Relaxed surfaces of Pd5AuSn2 (Pbam)

Miller indices refer to the conventional cell with roughly a = 5.7 Å, b = 11.3 Å, c = 4.1 Å. A slab's termination, or an adsorbate's site, needn't be the most stable one. Unless it was free, the lattice is the bulk crystal's, which may come from another functional.

A (201) slab (8 Au, 40 Pd and 16 Sn atoms), relaxed in r2SCAN:
64
Lattice="9.9343 0 0 0 11.3283 0 0 0 21.5331" pbc="T T F"
Sn 4.017 7.161 7.142
Sn 8.984 9.832 7.142
Au 1.66 0.002 7.186
Au 6.627 5.662 7.186
Pd 1.537 8.539 7.214
Pd 6.505 8.454 7.214
Sn 4.231 1.497 7.334
Sn 9.198 4.167 7.334
Pd 1.639 5.681 7.335
Pd 9.053 7.023 7.251
Pd 4.086 9.969 7.251
Pd 6.606 11.311 7.335
Pd 9.167 1.366 7.409
Pd 1.733 2.807 7.416
Pd 6.7 2.857 7.416
Pd 4.2 4.298 7.409
Sn 0.691 7.174 9.441
Sn 5.658 9.818 9.441
Pd 3.188 8.488 9.508
Pd 8.155 8.505 9.508
Pd 3.245 0.008 9.614
Au 3.257 5.674 9.626
Pd 8.212 5.656 9.614
Pd 5.722 7.017 9.551
Pd 0.755 9.976 9.551
Au 8.224 11.319 9.626
Pd 5.79 1.384 9.671
Sn 0.865 1.508 9.664
Pd 8.304 2.801 9.724
Pd 3.337 2.863 9.724
Sn 5.832 4.156 9.664
Pd 0.823 4.28 9.671
Pd 4.812 8.527 11.809
Pd 9.78 8.466 11.809
Au 4.892 0.01 11.907
Pd 4.904 5.672 11.919
Au 9.86 5.655 11.907
Pd 2.359 7.048 11.862
Sn 7.284 7.173 11.869
Sn 2.317 9.82 11.869
Pd 7.326 9.945 11.862
Pd 9.871 11.32 11.919
Pd 2.427 1.352 11.983
Pd 4.961 2.823 12.025
Pd 9.928 2.841 12.025
Pd 7.394 4.312 11.983
Sn 7.458 1.51 12.092
Sn 2.491 4.154 12.092
Pd 8.916 7.031 14.124
Pd 1.449 8.521 14.117
Pd 6.416 8.471 14.117
Pd 3.949 9.962 14.124
Pd 6.51 0.017 14.198
Pd 1.543 5.647 14.198
Sn 3.918 7.161 14.2
Sn 8.885 9.832 14.2
Pd 9.03 1.359 14.283
Pd 1.644 2.79 14.319
Pd 6.612 2.874 14.319
Pd 4.063 4.305 14.283
Au 6.489 5.667 14.347
Au 1.522 11.326 14.347
Sn 4.132 1.497 14.392
Sn 9.1 4.167 14.392

A (201) slab with H added as an adsorbate (8 Au, 1 H, 40 Pd and 16 Sn atoms), relaxed in r2SCAN with the first 32 atoms held:
65
Lattice="9.9343 0 0 0 11.3283 0 0 0 21.5331" pbc="T T F"
Au 1.66 0.002 5.936
Au 6.627 5.662 5.936
Sn 4.017 7.161 5.892
Sn 8.984 9.832 5.892
Pd 9.053 7.023 6.001
Pd 1.537 8.539 5.964
Pd 6.505 8.454 5.964
Pd 4.086 9.969 6.001
Sn 4.231 1.497 6.084
Sn 9.198 4.167 6.084
Pd 1.639 5.681 6.085
Pd 6.606 11.311 6.085
Pd 9.167 1.366 6.159
Pd 1.733 2.807 6.166
Pd 6.7 2.857 6.166
Pd 4.2 4.298 6.159
Sn 0.691 7.174 8.191
Sn 5.658 9.818 8.191
Pd 5.722 7.017 8.301
Pd 3.188 8.488 8.258
Pd 8.155 8.505 8.258
Pd 0.755 9.976 8.301
Pd 3.245 0.008 8.364
Pd 5.79 1.384 8.421
Sn 0.865 1.508 8.414
Sn 5.832 4.156 8.414
Pd 0.823 4.28 8.421
Au 3.257 5.674 8.376
Pd 8.212 5.656 8.364
Au 8.224 11.319 8.376
Pd 8.304 2.801 8.474
Pd 3.337 2.863 8.474
Pd 2.372 7.051 10.622
Sn 7.29 7.174 10.612
Pd 4.822 8.531 10.562
Pd 9.788 8.462 10.561
Sn 2.324 9.819 10.614
Pd 7.332 9.952 10.622
Au 4.905 0.012 10.671
Pd 2.429 1.353 10.73
Pd 7.404 4.302 10.742
Pd 4.914 5.671 10.669
Au 9.869 5.657 10.655
Pd 9.87 11.324 10.678
Sn 7.464 1.506 10.832
Pd 4.971 2.822 10.773
Pd 9.93 2.837 10.775
Sn 2.5 4.156 10.838
Pd 8.926 7.024 12.88
Pd 1.468 8.52 12.873
Pd 6.426 8.463 12.868
Sn 8.906 9.804 12.939
Pd 3.958 9.957 12.878
Pd 6.521 0.016 13.004
Pd 4.07 4.296 13.032
Pd 1.564 5.653 12.951
Sn 3.939 7.158 12.958
Au 1.52 0 13.094
Pd 9.018 1.363 13.078
Sn 4.101 1.49 13.128
Pd 1.637 2.798 13.068
Pd 6.613 2.851 13.116
Sn 9.12 4.193 13.13
Au 6.496 5.65 13.091
H 7.376 1.373 13.921

A (201) slab with H added as an adsorbate (8 Au, 1 H, 40 Pd and 16 Sn atoms), relaxed in r2SCAN with the first 32 atoms held:
65
Lattice="9.9343 0 0 0 11.3283 0 0 0 21.5331" pbc="T T F"
Au 1.66 0.002 5.936
Au 6.627 5.662 5.936
Sn 4.017 7.161 5.892
Sn 8.984 9.832 5.892
Pd 9.053 7.023 6.001
Pd 1.537 8.539 5.964
Pd 6.505 8.454 5.964
Pd 4.086 9.969 6.001
Sn 4.231 1.497 6.084
Sn 9.198 4.167 6.084
Pd 1.639 5.681 6.085
Pd 6.606 11.311 6.085
Pd 9.167 1.366 6.159
Pd 1.733 2.807 6.166
Pd 6.7 2.857 6.166
Pd 4.2 4.298 6.159
Sn 0.691 7.174 8.191
Sn 5.658 9.818 8.191
Pd 5.722 7.017 8.301
Pd 3.188 8.488 8.258
Pd 8.155 8.505 8.258
Pd 0.755 9.976 8.301
Pd 3.245 0.008 8.364
Pd 5.79 1.384 8.421
Sn 0.865 1.508 8.414
Sn 5.832 4.156 8.414
Pd 0.823 4.28 8.421
Au 3.257 5.674 8.376
Pd 8.212 5.656 8.364
Au 8.224 11.319 8.376
Pd 8.304 2.801 8.474
Pd 3.337 2.863 8.474
Pd 2.352 7.047 10.607
Sn 7.29 7.171 10.601
Pd 4.827 8.517 10.573
Pd 9.781 8.464 10.569
Sn 2.327 9.819 10.615
Pd 7.331 9.936 10.616
Au 4.898 0.002 10.659
Pd 2.437 1.352 10.737
Pd 7.395 4.308 10.74
Pd 4.912 5.671 10.681
Au 9.846 5.661 10.675
Pd 9.882 11.323 10.663
Sn 7.461 1.505 10.832
Pd 0.003 2.837 10.769
Pd 4.963 2.821 10.772
Sn 2.492 4.156 10.833
Pd 6.521 0.009 12.944
Pd 1.542 5.642 12.946
Pd 8.917 7.046 12.936
Sn 3.899 7.148 12.936
Pd 1.463 8.524 12.869
Pd 6.443 8.453 12.916
Pd 3.975 9.948 12.879
Sn 8.916 9.86 12.934
Pd 9.041 1.349 13.03
Pd 4.067 4.287 13.029
Sn 4.144 1.483 13.149
Pd 1.657 2.786 13.068
Pd 6.61 2.856 13.064
Sn 9.119 4.13 13.135
Au 6.485 5.623 13.136
Au 1.55 11.324 13.103
H 7.345 7.165 13.861

A (201) slab with S added as an adsorbate (8 Au, 40 Pd, 1 S and 16 Sn atoms), relaxed in r2SCAN with the first 32 atoms held:
65
Lattice="9.9343 0 0 0 11.3283 0 0 0 21.5331" pbc="T T F"
Au 1.66 0.002 5.936
Au 6.627 5.662 5.936
Sn 4.017 7.161 5.892
Sn 8.984 9.832 5.892
Pd 9.053 7.023 6.001
Pd 1.537 8.539 5.964
Pd 6.505 8.454 5.964
Pd 4.086 9.969 6.001
Sn 4.231 1.497 6.084
Sn 9.198 4.167 6.084
Pd 1.639 5.681 6.085
Pd 6.606 11.311 6.085
Pd 9.167 1.366 6.159
Pd 1.733 2.807 6.166
Pd 6.7 2.857 6.166
Pd 4.2 4.298 6.159
Sn 0.691 7.174 8.191
Sn 5.658 9.818 8.191
Pd 5.722 7.017 8.301
Pd 3.188 8.488 8.258
Pd 8.155 8.505 8.258
Pd 0.755 9.976 8.301
Pd 3.245 0.008 8.364
Pd 5.79 1.384 8.421
Sn 0.865 1.508 8.414
Sn 5.832 4.156 8.414
Pd 0.823 4.28 8.421
Au 3.257 5.674 8.376
Pd 8.212 5.656 8.364
Au 8.224 11.319 8.376
Pd 8.304 2.801 8.474
Pd 3.337 2.863 8.474
Pd 4.822 8.531 10.549
Au 4.905 0.006 10.646
Pd 2.368 7.034 10.627
Sn 7.288 7.164 10.623
Pd 9.787 8.455 10.557
Sn 2.317 9.817 10.623
Pd 7.34 9.938 10.617
Pd 2.436 1.359 10.748
Pd 7.397 4.316 10.729
Au 9.887 5.646 10.68
Pd 4.897 5.662 10.682
Pd 9.879 11.319 10.672
Sn 7.469 1.513 10.846
Pd 0.009 2.838 10.771
Pd 4.96 2.828 10.776
Sn 2.498 4.153 10.865
Pd 8.909 7.032 12.875
Sn 3.944 7.207 12.935
Pd 1.448 8.528 12.87
Pd 6.432 8.481 12.869
Pd 3.965 9.973 12.871
Pd 6.54 11.323 12.945
Pd 9.037 1.366 13.033
Sn 8.906 9.829 12.953
Au 1.522 0.009 13.102
Sn 4.16 1.448 13.129
Pd 1.633 2.788 13.149
Pd 6.59 2.865 13.069
Sn 9.043 4.169 13.13
Pd 4.06 4.286 13.119
Pd 1.529 5.675 13.05
Au 6.467 5.663 13.104
S 2.38 4.322 14.789

A (041) slab (8 Au, 40 Pd and 16 Sn atoms), relaxed in r2SCAN:
64
Lattice="5.6905 0 0 0 19.8384 0 0 0 21.3984" pbc="T T F"
Sn 1.579 0.703 7.138
Au 0.026 3.231 7.116
Sn 1.267 10.622 7.138
Au 2.819 13.151 7.116
Pd 1.311 5.71 7.222
Sn 4.11 5.776 7.222
Pd 5.538 8.188 7.245
Pd 1.534 15.63 7.222
Sn 4.425 15.695 7.222
Pd 2.997 18.107 7.245
Pd 4.355 0.796 7.319
Pd 2.869 3.239 7.269
Pd 2.696 8.213 7.272
Pd 4.181 10.715 7.319
Pd 5.666 13.158 7.269
Pd 0.149 18.132 7.272
Sn 1.259 7.284 9.415
Sn 1.586 17.203 9.415
Pd 1.315 2.363 9.516
Pd 5.523 4.805 9.504
Pd 1.53 12.282 9.516
Pd 3.013 14.724 9.504
Sn 4.09 2.413 9.563
Pd 2.678 4.871 9.573
Pd 4.186 7.353 9.565
Au 2.829 9.8 9.557
Pd 5.671 9.811 9.583
Sn 4.445 12.333 9.563
Pd 0.167 14.79 9.573
Pd 4.35 17.272 9.565
Au 0.016 19.719 9.557
Pd 2.865 19.731 9.583
Pd 5.524 1.49 11.826
Sn 1.245 3.947 11.835
Pd 0.02 6.469 11.816
Au 2.861 6.48 11.842
Pd 1.505 8.927 11.834
Pd 3.012 11.409 11.826
Sn 1.6 13.867 11.835
Pd 2.826 16.388 11.816
Au 5.675 16.4 11.842
Pd 1.34 18.847 11.834
Pd 2.678 1.556 11.895
Pd 4.161 3.998 11.883
Pd 0.167 11.475 11.895
Pd 4.375 13.917 11.883
Sn 4.432 8.996 11.983
Sn 4.104 18.915 11.983
Pd 0.024 3.122 14.13
Pd 1.51 5.565 14.079
Pd 2.994 8.067 14.127
Pd 2.821 13.041 14.13
Pd 1.335 15.484 14.079
Pd 5.541 17.986 14.127
Sn 1.265 0.585 14.176
Pd 4.156 0.65 14.177
Pd 0.152 8.092 14.153
Sn 1.58 10.504 14.176
Pd 4.379 10.57 14.177
Pd 2.693 18.012 14.153
Au 2.871 3.129 14.283
Sn 4.424 5.658 14.26
Au 5.665 13.049 14.283
Sn 4.112 15.577 14.26

A (041) slab with H added as an adsorbate (16 Au, 1 H, 80 Pd and 32 Sn atoms), relaxed in r2SCAN with the first 64 atoms held:
129
Lattice="11.381 0 0 0 19.8384 0 0 0 21.3984" pbc="T T F"
Sn 1.579 0.703 5.888
Sn 7.269 0.703 5.888
Au 0.026 3.231 5.866
Au 5.716 3.231 5.866
Sn 1.267 10.622 5.888
Sn 6.957 10.622 5.888
Au 2.819 13.151 5.866
Au 8.51 13.151 5.866
Pd 2.869 3.239 6.019
Pd 8.56 3.239 6.019
Pd 1.311 5.71 5.972
Pd 7.002 5.71 5.972
Sn 4.11 5.776 5.972
Sn 9.801 5.776 5.972
Pd 2.696 8.213 6.022
Pd 5.538 8.188 5.995
Pd 8.387 8.213 6.022
Pd 11.229 8.188 5.995
Pd 5.666 13.158 6.019
Pd 11.357 13.158 6.019
Pd 1.534 15.63 5.972
Pd 7.225 15.63 5.972
Sn 4.425 15.695 5.972
Sn 10.116 15.695 5.972
Pd 0.149 18.132 6.022
Pd 2.997 18.107 5.995
Pd 5.84 18.132 6.022
Pd 8.688 18.107 5.995
Pd 4.355 0.796 6.069
Pd 10.046 0.796 6.069
Pd 4.181 10.715 6.069
Pd 9.871 10.715 6.069
Sn 1.259 7.284 8.165
Sn 6.949 7.284 8.165
Sn 1.586 17.203 8.165
Sn 7.277 17.203 8.165
Pd 1.315 2.363 8.266
Sn 4.09 2.413 8.313
Pd 7.006 2.363 8.266
Sn 9.781 2.413 8.313
Pd 5.523 4.805 8.254
Pd 11.214 4.805 8.254
Pd 2.678 4.871 8.323
Pd 8.369 4.871 8.323
Pd 4.186 7.353 8.315
Pd 9.876 7.353 8.315
Au 2.829 9.8 8.307
Pd 5.671 9.811 8.333
Au 8.52 9.8 8.307
Pd 11.361 9.811 8.333
Pd 1.53 12.282 8.266
Sn 4.445 12.333 8.313
Pd 7.22 12.282 8.266
Sn 10.136 12.333 8.313
Pd 3.013 14.724 8.254
Pd 8.703 14.724 8.254
Pd 0.167 14.79 8.323
Pd 5.857 14.79 8.323
Pd 4.35 17.272 8.315
Pd 10.041 17.272 8.315
Au 0.016 19.719 8.307
Pd 2.865 19.731 8.333
Au 5.706 19.719 8.307
Pd 8.555 19.731 8.333
Pd 2.683 1.548 10.648
Pd 5.526 1.49 10.579
Pd 11.214 1.491 10.575
Pd 8.373 1.562 10.637
Sn 1.248 3.949 10.583
Pd 4.165 3.997 10.632
Sn 6.938 3.953 10.583
Pd 9.857 4.001 10.637
Pd 0.024 6.47 10.565
Au 2.866 6.482 10.591
Pd 5.712 6.47 10.565
Au 8.555 6.482 10.592
Pd 1.504 8.931 10.585
Pd 7.195 8.931 10.585
Pd 3.013 11.41 10.576
Pd 8.704 11.409 10.576
Pd 0.169 11.478 10.646
Pd 5.86 11.479 10.646
Sn 1.599 13.866 10.58
Pd 4.372 13.919 10.63
Sn 7.291 13.866 10.581
Pd 10.062 13.921 10.635
Pd 2.83 16.397 10.569
Au 5.673 16.408 10.6
Pd 8.515 16.391 10.565
Au 11.367 16.4 10.591
Pd 1.347 18.845 10.587
Pd 7.028 18.851 10.589
Sn 4.431 8.996 10.733
Sn 10.122 8.996 10.734
Sn 4.109 18.918 10.727
Sn 9.797 18.911 10.727
Pd 1.515 5.56 12.826
Pd 7.199 5.568 12.828
Pd 1.341 15.489 12.824
Pd 7.032 15.483 12.825
Sn 1.24 0.592 12.912
Sn 6.977 0.602 12.914
Pd 9.836 0.649 12.922
Pd 0.028 3.125 12.881
Pd 5.719 3.124 12.879
Pd 0.154 8.09 12.905
Pd 2.994 8.066 12.879
Pd 5.842 8.093 12.905
Pd 8.685 8.069 12.879
Sn 1.581 10.496 12.932
Sn 7.276 10.499 12.931
Pd 4.381 10.567 12.925
Pd 10.075 10.569 12.927
Pd 2.809 13.031 12.879
Pd 8.507 13.036 12.88
Pd 5.537 17.986 12.928
Pd 8.385 18.006 12.899
Pd 11.24 17.984 12.873
Pd 4.17 0.633 12.973
Au 2.883 3.12 13.021
Au 8.569 3.141 13.033
Sn 4.425 5.662 13.014
Sn 10.117 5.667 13.017
Au 5.662 13.046 13.031
Au 11.349 13.053 13.03
Sn 4.113 15.54 12.999
Sn 9.804 15.572 13.013
Pd 2.713 18.023 12.953
H 4.147 18.823 13.799

A (041) slab with H added as an adsorbate (16 Au, 1 H, 80 Pd and 32 Sn atoms), relaxed in r2SCAN with the first 64 atoms held:
129
Lattice="11.381 0 0 0 19.8384 0 0 0 21.3984" pbc="T T F"
Sn 1.579 0.703 5.888
Sn 7.269 0.703 5.888
Au 0.026 3.231 5.866
Au 5.716 3.231 5.866
Sn 1.267 10.622 5.888
Sn 6.957 10.622 5.888
Au 2.819 13.151 5.866
Au 8.51 13.151 5.866
Pd 2.869 3.239 6.019
Pd 8.56 3.239 6.019
Pd 1.311 5.71 5.972
Pd 7.002 5.71 5.972
Sn 4.11 5.776 5.972
Sn 9.801 5.776 5.972
Pd 2.696 8.213 6.022
Pd 5.538 8.188 5.995
Pd 8.387 8.213 6.022
Pd 11.229 8.188 5.995
Pd 5.666 13.158 6.019
Pd 11.357 13.158 6.019
Pd 1.534 15.63 5.972
Pd 7.225 15.63 5.972
Sn 4.425 15.695 5.972
Sn 10.116 15.695 5.972
Pd 0.149 18.132 6.022
Pd 2.997 18.107 5.995
Pd 5.84 18.132 6.022
Pd 8.688 18.107 5.995
Pd 4.355 0.796 6.069
Pd 10.046 0.796 6.069
Pd 4.181 10.715 6.069
Pd 9.871 10.715 6.069
Sn 1.259 7.284 8.165
Sn 6.949 7.284 8.165
Sn 1.586 17.203 8.165
Sn 7.277 17.203 8.165
Pd 1.315 2.363 8.266
Sn 4.09 2.413 8.313
Pd 7.006 2.363 8.266
Sn 9.781 2.413 8.313
Pd 5.523 4.805 8.254
Pd 11.214 4.805 8.254
Pd 2.678 4.871 8.323
Pd 8.369 4.871 8.323
Pd 4.186 7.353 8.315
Pd 9.876 7.353 8.315
Au 2.829 9.8 8.307
Pd 5.671 9.811 8.333
Au 8.52 9.8 8.307
Pd 11.361 9.811 8.333
Pd 1.53 12.282 8.266
Sn 4.445 12.333 8.313
Pd 7.22 12.282 8.266
Sn 10.136 12.333 8.313
Pd 3.013 14.724 8.254
Pd 8.703 14.724 8.254
Pd 0.167 14.79 8.323
Pd 5.857 14.79 8.323
Pd 4.35 17.272 8.315
Pd 10.041 17.272 8.315
Au 0.016 19.719 8.307
Pd 2.865 19.731 8.333
Au 5.706 19.719 8.307
Pd 8.555 19.731 8.333
Pd 5.526 1.493 10.573
Pd 11.222 1.5 10.584
Pd 8.373 1.562 10.645
Sn 1.243 3.949 10.564
Sn 6.938 3.95 10.575
Pd 4.165 3.997 10.638
Pd 9.862 4.004 10.639
Pd 0.024 6.468 10.569
Au 2.855 6.467 10.607
Pd 5.714 6.475 10.562
Au 8.551 6.491 10.584
Pd 1.507 8.924 10.584
Pd 7.191 8.936 10.588
Pd 3.011 11.41 10.575
Pd 8.702 11.412 10.576
Pd 0.169 11.476 10.645
Pd 5.857 11.479 10.644
Sn 1.6 13.867 10.584
Pd 4.372 13.92 10.634
Sn 7.29 13.869 10.583
Pd 10.062 13.919 10.634
Pd 2.827 16.39 10.567
Au 5.677 16.4 10.591
Pd 8.517 16.392 10.567
Au 11.365 16.398 10.591
Pd 1.342 18.844 10.578
Pd 7.032 18.854 10.588
Pd 2.681 1.562 10.651
Sn 4.426 8.997 10.73
Sn 10.123 9.005 10.729
Sn 4.108 18.912 10.726
Sn 9.797 18.917 10.73
Pd 7.211 5.567 12.825
Pd 1.341 15.482 12.827
Pd 7.031 15.486 12.828
Sn 1.268 0.552 12.912
Pd 4.17 0.647 12.918
Sn 6.962 0.581 12.93
Pd 9.852 0.655 12.924
Pd 0.047 3.128 12.92
Pd 5.732 3.115 12.875
Pd 1.488 5.555 12.879
Pd 0.15 8.104 12.901
Pd 2.989 8.066 12.878
Pd 5.842 8.107 12.906
Pd 8.677 8.089 12.875
Sn 1.582 10.51 12.927
Sn 7.27 10.524 12.931
Pd 4.379 10.569 12.924
Pd 10.071 10.577 12.925
Pd 2.819 13.038 12.881
Pd 8.51 13.045 12.881
Pd 2.701 18.006 12.902
Pd 5.546 17.985 12.876
Pd 8.387 18.015 12.904
Pd 11.23 17.98 12.876
Au 8.576 3.131 13.022
Sn 4.461 5.683 12.995
Sn 10.083 5.689 12.991
Au 5.661 13.053 13.033
Au 11.353 13.053 13.032
Sn 4.117 15.572 13.014
Sn 9.802 15.572 13.017
Au 2.926 3.12 13.061
H 1.404 3.993 13.824

A (041) slab with S added as an adsorbate (16 Au, 80 Pd, 1 S and 32 Sn atoms), relaxed in r2SCAN with the first 64 atoms held:
129
Lattice="11.381 0 0 0 19.8384 0 0 0 21.3984" pbc="T T F"
Sn 1.579 0.703 5.888
Sn 7.269 0.703 5.888
Au 0.026 3.231 5.866
Au 5.716 3.231 5.866
Sn 1.267 10.622 5.888
Sn 6.957 10.622 5.888
Au 2.819 13.151 5.866
Au 8.51 13.151 5.866
Pd 2.869 3.239 6.019
Pd 8.56 3.239 6.019
Pd 1.311 5.71 5.972
Pd 7.002 5.71 5.972
Sn 4.11 5.776 5.972
Sn 9.801 5.776 5.972
Pd 2.696 8.213 6.022
Pd 5.538 8.188 5.995
Pd 8.387 8.213 6.022
Pd 11.229 8.188 5.995
Pd 5.666 13.158 6.019
Pd 11.357 13.158 6.019
Pd 1.534 15.63 5.972
Pd 7.225 15.63 5.972
Sn 4.425 15.695 5.972
Sn 10.116 15.695 5.972
Pd 0.149 18.132 6.022
Pd 2.997 18.107 5.995
Pd 5.84 18.132 6.022
Pd 8.688 18.107 5.995
Pd 4.355 0.796 6.069
Pd 10.046 0.796 6.069
Pd 4.181 10.715 6.069
Pd 9.871 10.715 6.069
Sn 1.259 7.284 8.165
Sn 6.949 7.284 8.165
Sn 1.586 17.203 8.165
Sn 7.277 17.203 8.165
Pd 1.315 2.363 8.266
Sn 4.09 2.413 8.313
Pd 7.006 2.363 8.266
Sn 9.781 2.413 8.313
Pd 5.523 4.805 8.254
Pd 11.214 4.805 8.254
Pd 2.678 4.871 8.323
Pd 8.369 4.871 8.323
Pd 4.186 7.353 8.315
Pd 9.876 7.353 8.315
Au 2.829 9.8 8.307
Pd 5.671 9.811 8.333
Au 8.52 9.8 8.307
Pd 11.361 9.811 8.333
Pd 1.53 12.282 8.266
Sn 4.445 12.333 8.313
Pd 7.22 12.282 8.266
Sn 10.136 12.333 8.313
Pd 3.013 14.724 8.254
Pd 8.703 14.724 8.254
Pd 0.167 14.79 8.323
Pd 5.857 14.79 8.323
Pd 4.35 17.272 8.315
Pd 10.041 17.272 8.315
Au 0.016 19.719 8.307
Pd 2.865 19.731 8.333
Au 5.706 19.719 8.307
Pd 8.555 19.731 8.333
Pd 5.522 1.509 10.574
Pd 11.212 1.494 10.564
Pd 8.375 1.568 10.62
Sn 1.255 3.938 10.585
Pd 4.127 3.997 10.641
Sn 6.928 3.958 10.584
Pd 9.856 4.006 10.627
Pd 0.032 6.462 10.565
Au 2.867 6.496 10.585
Pd 5.712 6.464 10.568
Au 8.561 6.487 10.591
Pd 1.501 8.937 10.588
Pd 7.194 8.927 10.583
Pd 3.021 11.407 10.571
Pd 8.714 11.397 10.575
Pd 0.179 11.493 10.647
Pd 5.868 11.48 10.646
Sn 1.603 13.878 10.584
Pd 4.373 13.919 10.623
Sn 7.291 13.865 10.579
Pd 10.048 13.922 10.636
Pd 2.85 16.415 10.591
Au 5.687 16.411 10.6
Pd 8.525 16.414 10.566
Au 11.379 16.385 10.593
Pd 1.33 18.833 10.581
Pd 6.993 18.869 10.611
Pd 2.685 1.515 10.667
Sn 4.434 8.997 10.732
Sn 10.129 8.995 10.736
Sn 9.776 18.909 10.737
Sn 4.108 18.923 10.769
Pd 1.555 5.537 12.819
Pd 7.213 5.597 12.834
Pd 7.07 15.448 12.813
Pd 1.371 15.51 12.835
Sn 1.179 0.611 12.912
Sn 7.037 0.646 12.924
Pd 9.822 0.669 12.917
Pd 0.008 3.146 12.876
Pd 5.707 3.182 12.875
Pd 0.164 8.072 12.909
Pd 2.998 8.065 12.882
Pd 5.843 8.093 12.908
Pd 8.693 8.081 12.881
Sn 1.582 10.488 12.936
Sn 7.281 10.492 12.932
Pd 4.384 10.559 12.926
Pd 10.104 10.568 12.928
Pd 2.798 13.002 12.876
Pd 8.512 13.003 12.882
Pd 8.327 18.017 12.914
Pd 11.185 17.968 12.866
Pd 4.353 0.653 13.023
Au 2.875 3.044 13.042
Au 8.561 3.164 13.022
Sn 4.425 5.664 13.015
Sn 10.131 5.672 13.019
Au 5.663 13.029 13.029
Au 11.347 13.077 13.029
Sn 4.109 15.475 13.01
Sn 9.803 15.568 13.011
Pd 5.483 17.832 12.987
Pd 2.626 18.141 12.997
S 4.149 18.819 14.664

A (041) slab with S added as an adsorbate (16 Au, 80 Pd, 1 S and 32 Sn atoms), relaxed in r2SCAN with the first 64 atoms held:
129
Lattice="11.381 0 0 0 19.8384 0 0 0 21.3984" pbc="T T F"
Sn 1.579 0.703 5.888
Sn 7.269 0.703 5.888
Au 0.026 3.231 5.866
Au 5.716 3.231 5.866
Sn 1.267 10.622 5.888
Sn 6.957 10.622 5.888
Au 2.819 13.151 5.866
Au 8.51 13.151 5.866
Pd 2.869 3.239 6.019
Pd 8.56 3.239 6.019
Pd 1.311 5.71 5.972
Pd 7.002 5.71 5.972
Sn 4.11 5.776 5.972
Sn 9.801 5.776 5.972
Pd 2.696 8.213 6.022
Pd 5.538 8.188 5.995
Pd 8.387 8.213 6.022
Pd 11.229 8.188 5.995
Pd 5.666 13.158 6.019
Pd 11.357 13.158 6.019
Pd 1.534 15.63 5.972
Pd 7.225 15.63 5.972
Sn 4.425 15.695 5.972
Sn 10.116 15.695 5.972
Pd 0.149 18.132 6.022
Pd 2.997 18.107 5.995
Pd 5.84 18.132 6.022
Pd 8.688 18.107 5.995
Pd 4.355 0.796 6.069
Pd 10.046 0.796 6.069
Pd 4.181 10.715 6.069
Pd 9.871 10.715 6.069
Sn 1.259 7.284 8.165
Sn 6.949 7.284 8.165
Sn 1.586 17.203 8.165
Sn 7.277 17.203 8.165
Pd 1.315 2.363 8.266
Sn 4.09 2.413 8.313
Pd 7.006 2.363 8.266
Sn 9.781 2.413 8.313
Pd 5.523 4.805 8.254
Pd 11.214 4.805 8.254
Pd 2.678 4.871 8.323
Pd 8.369 4.871 8.323
Pd 4.186 7.353 8.315
Pd 9.876 7.353 8.315
Au 2.829 9.8 8.307
Pd 5.671 9.811 8.333
Au 8.52 9.8 8.307
Pd 11.361 9.811 8.333
Pd 1.53 12.282 8.266
Sn 4.445 12.333 8.313
Pd 7.22 12.282 8.266
Sn 10.136 12.333 8.313
Pd 3.013 14.724 8.254
Pd 8.703 14.724 8.254
Pd 0.167 14.79 8.323
Pd 5.857 14.79 8.323
Pd 4.35 17.272 8.315
Pd 10.041 17.272 8.315
Au 0.016 19.719 8.307
Pd 2.865 19.731 8.333
Au 5.706 19.719 8.307
Pd 8.555 19.731 8.333
Pd 5.517 1.491 10.573
Pd 11.21 1.485 10.572
Pd 2.674 1.555 10.645
Pd 8.363 1.555 10.646
Sn 1.242 3.941 10.575
Sn 6.927 3.94 10.576
Pd 4.147 4.006 10.641
Pd 9.847 3.994 10.632
Pd 0.01 6.48 10.57
Au 2.846 6.502 10.579
Pd 5.705 6.46 10.563
Au 8.552 6.486 10.586
Pd 7.192 8.929 10.583
Pd 1.505 8.968 10.648
Pd 3.045 11.429 10.55
Pd 8.712 11.397 10.583
Pd 5.874 11.49 10.626
Sn 1.599 13.867 10.581
Pd 4.386 13.938 10.624
Sn 7.301 13.877 10.578
Pd 10.084 13.906 10.624
Pd 2.822 16.39 10.561
Au 5.677 16.411 10.587
Pd 8.52 16.387 10.571
Au 11.362 16.404 10.588
Pd 1.342 18.85 10.586
Pd 7.032 18.852 10.585
Sn 4.425 8.984 10.733
Pd 0.198 11.455 10.702
Sn 4.103 18.913 10.731
Sn 9.793 18.914 10.732
Sn 10.147 9.013 10.763
Pd 1.534 5.52 12.798
Pd 7.196 5.546 12.815
Pd 1.326 15.482 12.821
Pd 7.015 15.508 12.833
Sn 1.264 0.569 12.934
Pd 4.159 0.639 12.927
Sn 6.95 0.578 12.934
Pd 9.85 0.641 12.928
Pd 0.028 3.103 12.877
Pd 5.712 3.116 12.88
Pd 8.647 8.046 12.875
Pd 2.977 8.062 12.885
Pd 5.828 8.064 12.897
Sn 7.201 10.52 12.919
Pd 4.435 10.574 12.918
Pd 2.846 13.071 12.871
Pd 8.512 13.087 12.861
Pd 2.69 18.009 12.906
Pd 5.539 17.989 12.879
Pd 8.382 18.017 12.909
Pd 11.23 17.982 12.878
Au 2.874 3.096 13.04
Au 8.55 3.104 13.039
Sn 4.416 5.641 13.005
Sn 10.089 5.575 13.001
Pd 0.099 7.931 12.955
Sn 1.716 10.571 12.996
Pd 9.898 10.608 12.989
Au 11.352 13.038 13.024
Au 5.677 13.076 13.018
Sn 4.105 15.593 13.022
Sn 9.798 15.588 13.016
S 11.357 9.638 14.561
